Relaxed structures: Fm-3m NdSe(100) on Fm-3m YB12(100)

8 cells of NdSe(100) on 5 of YB12(100), with [010] along [01-3]; the film is strained by −0.6% and −0.6% in the plane and +0.3% along its normal. The learned potential PET-MAD placed the film on the substrate, for up to three pairs of terminations. DFT then relaxed up to 6 Å on each side of the interface, with the rest of the substrate held and the rest of the film rigid, and the same atoms of each slab alone.

The interface (180 B, 32 Nd, 32 Se and 15 Y atoms), relaxed in r2SCAN+rVV10:
259
Lattice="5.2946 10.5893 0 -10.5893 5.2946 0 0 0 35.84" pbc="T T F"
B -0.28 1.573 6.867
B -6.876 5.575 6.874
B -1.581 5.575 6.874
B -5.574 6.867 6.867
B -0.28 6.868 6.867
B -6.876 10.87 6.874
B -1.581 10.87 6.874
B 3.713 10.87 6.874
B -5.575 12.162 6.867
B -0.28 12.162 6.867
Y -2.665 2.656 6.993
Y -7.959 7.951 6.993
Y -2.665 7.951 6.993
Y 2.63 7.951 6.993
Y -2.665 13.246 6.993
B -5.397 3.235 7.133
B -0.102 3.235 7.133
B -8.544 5.396 7.118
B -3.25 5.396 7.118
B 2.045 5.396 7.118
B -5.397 8.53 7.133
B -0.102 8.53 7.133
B -3.25 10.691 7.118
B 2.045 10.691 7.118
B -5.397 13.824 7.133
B -4.315 4.314 7.992
B 0.979 4.315 7.992
B -4.315 9.609 7.992
B 0.979 9.609 7.992
B -4.315 14.904 7.992
B -6.23 4.371 8.078
B -0.936 4.371 8.078
B -9.668 6.231 8.079
B -4.374 6.231 8.079
B 0.921 6.231 8.079
B -6.23 9.666 8.078
B -0.936 9.666 8.078
B 4.359 9.666 8.078
B -4.374 11.526 8.079
B 0.921 11.526 8.079
B -0.838 0.84 8.322
B -6.133 6.134 8.322
B -0.838 6.134 8.322
B -6.133 11.429 8.322
B -0.838 11.429 8.322
B -3.532 3.53 9.327
B 1.762 3.53 9.327
B -3.532 8.825 9.327
B 1.762 8.825 9.327
B -3.532 14.12 9.327
B -1.752 3.509 9.356
B -8.805 7.045 9.359
B -3.51 7.045 9.359
B 1.785 7.045 9.359
B -7.046 8.803 9.356
B -1.752 8.803 9.356
B 3.543 8.803 9.356
B -3.51 12.339 9.359
B 1.785 12.339 9.359
B -1.752 14.098 9.356
B -1.722 1.72 9.489
B -7.016 7.015 9.489
B -1.722 7.015 9.489
B -7.016 12.309 9.489
B -1.722 12.31 9.489
B -4.416 2.668 10.622
B -0.833 2.693 10.649
B 0.878 2.668 10.622
B -7.963 4.416 10.622
B -2.668 4.416 10.622
Y -5.286 5.285 10.625
Y 0.009 5.285 10.625
B -7.988 6.127 10.649
B -2.693 6.127 10.649
B 2.601 6.127 10.649
B -6.128 7.988 10.649
B -4.416 7.962 10.622
B -0.833 7.988 10.649
B 0.878 7.962 10.622
B -7.963 9.711 10.622
B -2.668 9.711 10.622
B 2.627 9.711 10.622
Y -5.286 10.58 10.625
Y 0.009 10.58 10.625
B -2.693 11.422 10.649
B 2.601 11.422 10.649
B -6.128 13.282 10.649
B -4.416 13.257 10.622
B -0.833 13.282 10.649
Y -5.286 15.874 10.625
B -1.753 1.753 11.889
B -7.048 3.542 11.889
B -3.542 3.542 11.889
B -1.753 3.542 11.889
B 1.753 3.542 11.889
B -8.836 7.048 11.889
B -7.048 7.048 11.889
B -3.542 7.048 11.889
B -1.753 7.048 11.889
B 1.753 7.048 11.889
B -7.048 8.836 11.889
B -3.542 8.836 11.889
B -1.753 8.836 11.889
B 1.753 8.836 11.889
B 3.542 8.836 11.889
B -7.048 12.342 11.889
B -3.542 12.342 11.889
B -1.753 12.342 11.889
B 1.753 12.342 11.889
B -3.542 14.131 11.889
B -0.919 0.92 13.112
B -6.185 4.423 13.128
B -4.381 4.385 13.127
B -0.884 4.435 13.121
B 0.92 4.383 13.149
B -9.722 6.175 13.096
B -6.211 6.215 13.114
B -4.43 6.186 13.114
B -0.922 6.225 13.142
B 0.867 6.168 13.094
B -6.175 9.726 13.094
B -4.377 9.662 13.148
B -0.874 9.708 13.115
B 0.914 9.671 13.121
B 4.417 9.72 13.094
B -6.221 11.504 13.142
B -4.423 11.46 13.122
B -0.918 11.501 13.12
B 0.879 11.472 13.129
B -4.379 14.966 13.12
Y -2.659 2.656 14.26
Y -2.655 7.949 14.277
Y 2.642 7.939 14.267
Y -7.955 7.961 14.266
Y -2.654 13.244 14.26
B -0.032 1.792 14.363
B -5.267 3.508 14.379
B 0.014 3.501 14.382
B -8.8 5.282 14.355
B -3.522 5.281 14.386
B -1.809 5.331 14.403
B 1.779 5.3 14.422
B -7.092 5.365 14.371
B -5.364 7.084 14.403
B 0.008 7.087 14.39
B -5.317 8.803 14.39
B 0.054 8.806 14.403
B 1.792 10.532 14.371
B -7.082 10.598 14.421
B -3.493 10.565 14.404
B -1.78 10.616 14.388
B 3.5 10.615 14.355
B -5.326 12.39 14.382
B -0.043 12.383 14.379
B -5.281 14.099 14.363
B -6.34 4.296 15.535
B -9.57 6.312 15.533
B 4.266 9.581 15.536
B 1.037 11.597 15.535
B -1.034 4.253 15.583
B -4.298 6.325 15.582
B 1.001 6.328 15.645
B -6.305 9.564 15.645
B -1.006 9.569 15.584
B -4.27 11.64 15.581
B -0.686 0.692 15.759
B -4.628 4.606 15.814
B 0.674 4.611 15.82
B -0.713 5.994 15.8
B -4.593 9.9 15.801
B -5.979 11.283 15.82
B -0.676 11.288 15.814
B -4.62 15.2 15.758
B -6.006 5.987 15.857
B 0.7 9.907 15.859
B -3.279 1.977 16.583
B -2.026 13.917 16.584
B -1.636 1.666 16.67
B -2.051 3.28 16.697
B -3.673 3.565 16.736
B 1.634 3.604 16.703
B -8.615 7.25 16.654
B -3.357 7.376 16.657
B -1.948 8.517 16.655
B 3.311 8.646 16.659
B -6.939 12.291 16.703
B -1.632 12.329 16.737
B -3.254 12.614 16.695
B -3.669 14.229 16.671
B -1.782 6.857 16.802
B 2.025 7.341 16.761
B -7.33 8.552 16.761
B -3.523 9.038 16.8
B -6.98 6.92 16.893
B 1.676 8.975 16.897
Nd -3.723 5.48 18.485
Nd 0.133 6.707 18.474
Nd -5.435 9.175 18.477
Nd -1.581 10.412 18.486
Nd -2.634 1.576 19.091
Nd -9.055 7.91 19.119
Nd 3.746 7.974 19.123
Nd -2.674 14.305 19.093
Se -6.456 6.476 19.638
Se 1.146 9.404 19.637
Se 5.288 10.588 19.633
Se -1.168 4.137 19.698
Se -4.142 11.745 19.698
Se -0.01 13.228 19.689
Se 2.641 5.294 19.773
Se -2.654 7.945 19.837
Se -2.649 1.332 22.516
Se -9.257 7.926 22.53
Se 3.945 7.951 22.53
Se -2.663 14.544 22.515
Nd -1.311 3.988 22.578
Se -3.965 5.279 22.58
Nd 2.638 5.291 22.627
Nd -6.606 6.595 22.582
Se 0.004 6.633 22.594
Nd -2.657 7.938 22.617
Se -5.316 9.244 22.594
Nd 1.293 9.281 22.583
Se -1.348 10.596 22.581
Nd 5.286 10.586 22.568
Nd -4.001 11.889 22.578
Nd -0.009 13.232 22.565
Nd 1.315 2.644 25.604
Se -1.333 3.969 25.562
Nd -3.979 5.291 25.604
Se 2.638 5.293 25.562
Se -6.627 6.616 25.562
Nd -0.008 6.615 25.604
Se -2.656 7.94 25.562
Nd 3.963 7.938 25.604
Nd -5.303 9.262 25.604
Se 1.315 9.264 25.562
Nd -1.332 10.586 25.604
Se 5.286 10.587 25.562
Se -3.98 11.911 25.562
Nd 2.639 11.909 25.604
Se -0.009 13.235 25.562
Nd -2.656 14.557 25.604
Nd -1.332 3.97 28.478
Nd 2.639 5.293 28.478
Nd -6.627 6.617 28.478
Nd -2.656 7.941 28.478
Nd 1.315 9.264 28.478
Nd 5.286 10.588 28.478
Nd -3.979 11.912 28.478
Nd -0.008 13.235 28.478
Se 1.316 2.647 28.807
Se -3.978 5.294 28.807
Se -0.007 6.618 28.807
Se 3.964 7.942 28.807
Se -5.302 9.265 28.807
Se -1.331 10.589 28.807
Se 2.64 11.913 28.807
Se -2.655 14.56 28.807

The strained slab of Fm-3m NdSe(100) alone (32 Nd and 32 Se atoms), relaxed in r2SCAN+rVV10:
64
Lattice="5.2946 10.5893 0 -10.5893 5.2946 0 0 0 23.04" pbc="T T F"
Se -1.333 3.966 6.832
Se 2.638 5.289 6.832
Se -6.628 6.613 6.835
Se -2.657 7.937 6.836
Se 1.314 9.26 6.835
Se 5.285 10.584 6.835
Se -3.981 11.907 6.833
Se -0.01 13.231 6.832
Nd 1.314 2.643 7.239
Nd -3.981 5.288 7.239
Nd -0.01 6.612 7.239
Nd 3.961 7.936 7.239
Nd -5.305 9.261 7.239
Nd -1.333 10.585 7.239
Nd 2.637 11.908 7.239
Nd -2.657 14.554 7.239
Nd -1.334 3.963 9.892
Nd 2.637 5.287 9.892
Nd -6.628 6.611 9.895
Nd -2.658 7.934 9.896
Nd 1.314 9.258 9.895
Nd 5.284 10.581 9.896
Nd -3.981 11.905 9.893
Nd -0.01 13.229 9.892
Se 1.313 2.64 10.122
Se -3.981 5.287 10.122
Se -0.01 6.611 10.121
Se 3.961 7.934 10.122
Se -5.305 9.258 10.122
Se -1.334 10.582 10.121
Se 2.637 11.905 10.122
Se -2.657 14.553 10.122
Se -1.335 3.961 13.017
Se 2.636 5.285 13.017
Se -6.629 6.609 13.017
Se -2.658 7.932 13.017
Se 1.313 9.256 13.017
Se 5.284 10.58 13.017
Se -3.982 11.903 13.017
Se -0.011 13.227 13.017
Nd 1.313 2.636 13.059
Nd -3.981 5.283 13.059
Nd -0.01 6.607 13.059
Nd 3.961 7.931 13.059
Nd -5.305 9.254 13.059
Nd -1.334 10.578 13.059
Nd 2.637 11.902 13.059
Nd -2.658 14.549 13.059
Nd -1.334 3.962 15.933
Nd 2.637 5.286 15.933
Nd -6.629 6.609 15.933
Nd -2.658 7.933 15.933
Nd 1.313 9.257 15.933
Nd 5.284 10.58 15.933
Nd -3.981 11.904 15.933
Nd -0.01 13.228 15.933
Se 1.314 2.639 16.261
Se -3.98 5.287 16.261
Se -0.009 6.61 16.261
Se 3.962 7.934 16.261
Se -5.304 9.258 16.261
Se -1.333 10.581 16.261
Se 2.638 11.905 16.261
Se -2.657 14.552 16.261

The interface (180 B, 32 Nd, 32 Se and 15 Y atoms), relaxed in r2SCAN+rVV10:
259
Lattice="5.2946 10.5893 0 -10.5893 5.2946 0 0 0 35.84" pbc="T T F"
B -6.295 4.289 6.816
B -1 4.289 6.816
B -9.581 6.298 6.818
B -4.286 6.298 6.818
B 1.008 6.298 6.818
B -6.295 9.584 6.816
B -1 9.584 6.816
B 4.295 9.584 6.816
B -4.286 11.592 6.818
B 1.008 11.592 6.818
B -0.598 0.597 6.865
B -4.699 4.701 6.85
B 0.595 4.701 6.85
B -5.893 5.892 6.865
B -0.598 5.892 6.865
B -4.699 9.996 6.85
B 0.595 9.996 6.85
B -5.893 11.186 6.865
B -0.598 11.186 6.865
B -4.699 15.291 6.85
B -3.309 1.983 7.677
B -1.981 3.313 7.675
B -8.603 7.278 7.677
B -3.309 7.278 7.677
B 1.986 7.278 7.677
B -7.276 8.607 7.675
B -1.981 8.608 7.675
B 3.313 8.608 7.675
B -3.309 12.573 7.677
B -1.981 13.902 7.675
B -1.613 1.615 7.883
B -3.679 3.678 7.869
B 1.615 3.678 7.869
B -6.908 6.91 7.883
B -1.613 6.91 7.883
B -3.679 8.973 7.869
B 1.615 8.973 7.869
B -6.908 12.204 7.883
B -1.613 12.204 7.883
B -3.679 14.268 7.869
B -4.427 2.636 9.103
B 0.867 2.637 9.103
B -0.863 2.663 9.104
B -7.935 4.429 9.103
B -2.64 4.429 9.103
B -7.96 6.158 9.104
B -2.666 6.158 9.104
B 2.629 6.158 9.104
B -4.427 7.931 9.103
B 0.867 7.931 9.103
B -6.158 7.957 9.104
B -0.863 7.957 9.104
B -7.935 9.723 9.103
B -2.64 9.723 9.103
B 2.654 9.723 9.103
B -2.666 11.453 9.104
B 2.629 11.453 9.104
B -4.427 13.226 9.103
B -6.158 13.252 9.104
B -0.863 13.252 9.104
Y -5.295 5.292 9.294
Y 0 5.292 9.294
Y -5.295 10.586 9.294
Y 0 10.586 9.294
Y -5.295 15.881 9.294
B -1.774 1.776 10.394
B -3.516 3.517 10.401
B -7.031 3.559 10.37
B -1.736 3.559 10.37
B -8.853 7.032 10.371
B -3.558 7.032 10.371
B 1.737 7.032 10.371
B -7.069 7.071 10.394
B -1.775 7.071 10.394
B 3.52 7.071 10.394
B -8.811 8.812 10.401
B -3.516 8.812 10.401
B 1.779 8.812 10.401
B -7.031 8.854 10.37
B -1.736 8.854 10.37
B 3.558 8.854 10.37
B -3.558 12.327 10.371
B 1.737 12.327 10.371
B -1.774 12.365 10.394
B -3.516 14.107 10.401
B -0.894 0.894 11.609
B -6.189 4.4 11.609
B -4.4 4.4 11.609
B -0.894 4.4 11.609
B 0.894 4.4 11.609
B -9.695 6.189 11.609
B -6.189 6.189 11.609
B -4.4 6.189 11.609
B -0.894 6.189 11.609
B 0.894 6.189 11.609
B -6.189 9.695 11.609
B -4.4 9.695 11.609
B -0.894 9.695 11.609
B 0.894 9.695 11.609
B 4.4 9.695 11.609
B -6.189 11.484 11.609
B -4.4 11.484 11.609
B -0.894 11.484 11.609
B 0.894 11.484 11.609
B -4.4 14.99 11.609
B 0.07 1.797 12.886
Y -2.664 2.668 12.857
B -5.271 3.492 12.852
B 0.052 3.513 12.893
B 1.799 5.221 12.888
B -8.811 5.344 12.894
B -3.505 5.302 12.866
B -1.789 5.287 12.867
B -7.095 5.37 12.887
B -5.348 7.077 12.893
B -0.025 7.098 12.852
Y -7.943 7.943 12.89
Y -2.631 7.922 12.857
Y 2.661 7.963 12.863
B -5.366 8.793 12.887
B -0.003 8.81 12.878
B -7.074 10.54 12.893
B -3.494 10.613 12.852
B -1.781 10.599 12.879
B 1.781 10.58 12.879
B 3.493 10.566 12.853
B -5.305 12.378 12.87
B 0.003 12.369 12.878
Y -2.662 13.217 12.863
B -5.286 14.096 12.871
B -0.944 0.94 14.054
B -6.221 4.367 14.053
B -4.424 4.413 14.111
B -0.9 4.397 14.131
B -4.394 6.193 14.13
B -0.871 6.177 14.112
B 0.927 6.223 14.053
B -4.351 9.65 14.053
B 0.906 9.704 14.144
B 4.427 9.736 14.124
B -4.429 11.443 14.122
B -6.206 11.502 14.132
B -0.907 11.475 14.145
B -4.384 14.972 14.132
B 0.882 4.411 14.214
B -9.722 6.164 14.221
B -6.177 6.178 14.213
B -6.164 9.721 14.223
B -0.862 9.706 14.15
B 0.861 11.473 14.15
B -1.903 1.796 15.182
B 1.778 7.172 15.19
B -3.392 8.795 15.182
B -1.777 14.011 15.191
B -1.805 3.579 15.335
B -3.489 7.011 15.334
B -7.023 12.409 15.335
B -3.567 14.064 15.335
B -3.598 3.603 15.369
B -1.696 6.986 15.37
B -1.631 8.865 15.443
B 1.735 8.941 15.445
B 3.62 8.908 15.383
B -1.736 12.239 15.444
B -3.62 12.271 15.379
B 1.631 12.314 15.444
B 1.639 3.57 15.604
B -8.88 6.924 15.604
B -6.933 7.019 15.604
B -7.009 8.963 15.606
B -4.694 2.743 16.321
B -0.6 7.847 16.321
B 2.745 9.996 16.317
B -2.749 11.185 16.315
B 0.507 2.53 16.506
Y -0.089 5.193 16.541
Y -5.205 5.395 16.539
B -7.832 5.804 16.495
B -5.801 8.057 16.493
B -8.055 10.075 16.52
Y -0.003 10.591 16.466
B -1.174 2.446 16.57
B -7.737 4.123 16.58
B -2.65 4.422 16.586
B -2.646 6.173 16.59
B 2.441 6.461 16.573
B 1.058 7.723 16.642
B -4.121 8.143 16.569
B -2.854 9.529 16.641
Y -5.403 10.686 16.56
B 2.855 11.651 16.643
B -6.156 13.245 16.585
B -4.427 13.225 16.588
B -1.057 13.454 16.641
Y -5.186 15.785 16.557
Nd -7.941 7.94 18.061
Nd -1.468 1.644 19.244
Nd -3.791 8.929 19.242
Nd -6.939 3.823 19.267
Nd 1.68 6.736 19.257
Nd -2.641 5.287 19.368
Nd -5.277 13.228 19.388
Se 0.143 4.174 19.587
Se -9.473 5.426 19.588
Se -5.424 6.403 19.582
Se -6.376 10.441 19.589
Se -4.153 2.704 19.729
Se -1.111 7.861 19.731
Se 2.721 9.438 19.726
Se -2.686 11.716 19.726
Nd 0.02 10.575 19.9
Se -1.34 1.396 22.494
Se -6.686 3.938 22.499
Se -2.636 5.287 22.498
Se 1.419 6.634 22.498
Se -7.93 7.935 22.545
Se -3.927 9.177 22.495
Se -5.279 13.228 22.508
Nd -3.999 2.678 22.64
Nd 0.047 4.019 22.582
Nd -9.311 5.322 22.577
Nd -5.318 6.556 22.58
Nd -1.268 7.894 22.641
Nd 2.703 9.293 22.636
Nd -6.545 10.547 22.578
Nd -2.672 11.867 22.636
Se 0.015 10.58 22.681
Se -3.957 2.642 25.54
Se 0.014 3.965 25.54
Se -9.252 5.289 25.54
Se -5.281 6.612 25.54
Se -1.31 7.936 25.54
Se 2.661 9.26 25.54
Se -6.605 10.584 25.54
Se -2.634 11.907 25.54
Nd -1.309 1.316 25.582
Nd -6.604 3.963 25.582
Nd -2.633 5.287 25.582
Nd 1.338 6.611 25.582
Nd -7.928 7.934 25.582
Nd -3.957 9.258 25.582
Nd 0.014 10.582 25.582
Nd -5.28 13.229 25.582
Nd -3.957 2.642 28.456
Nd 0.014 3.966 28.456
Nd -9.252 5.29 28.456
Nd -5.281 6.613 28.456
Nd -1.31 7.937 28.456
Nd 2.661 9.261 28.456
Nd -6.604 10.584 28.456
Nd -2.633 11.908 28.456
Se -1.308 1.319 28.785
Se -6.603 3.967 28.785
Se -2.632 5.291 28.785
Se 1.339 6.614 28.785
Se -7.927 7.938 28.785
Se -3.956 9.261 28.785
Se 0.015 10.585 28.785
Se -5.28 13.232 28.785
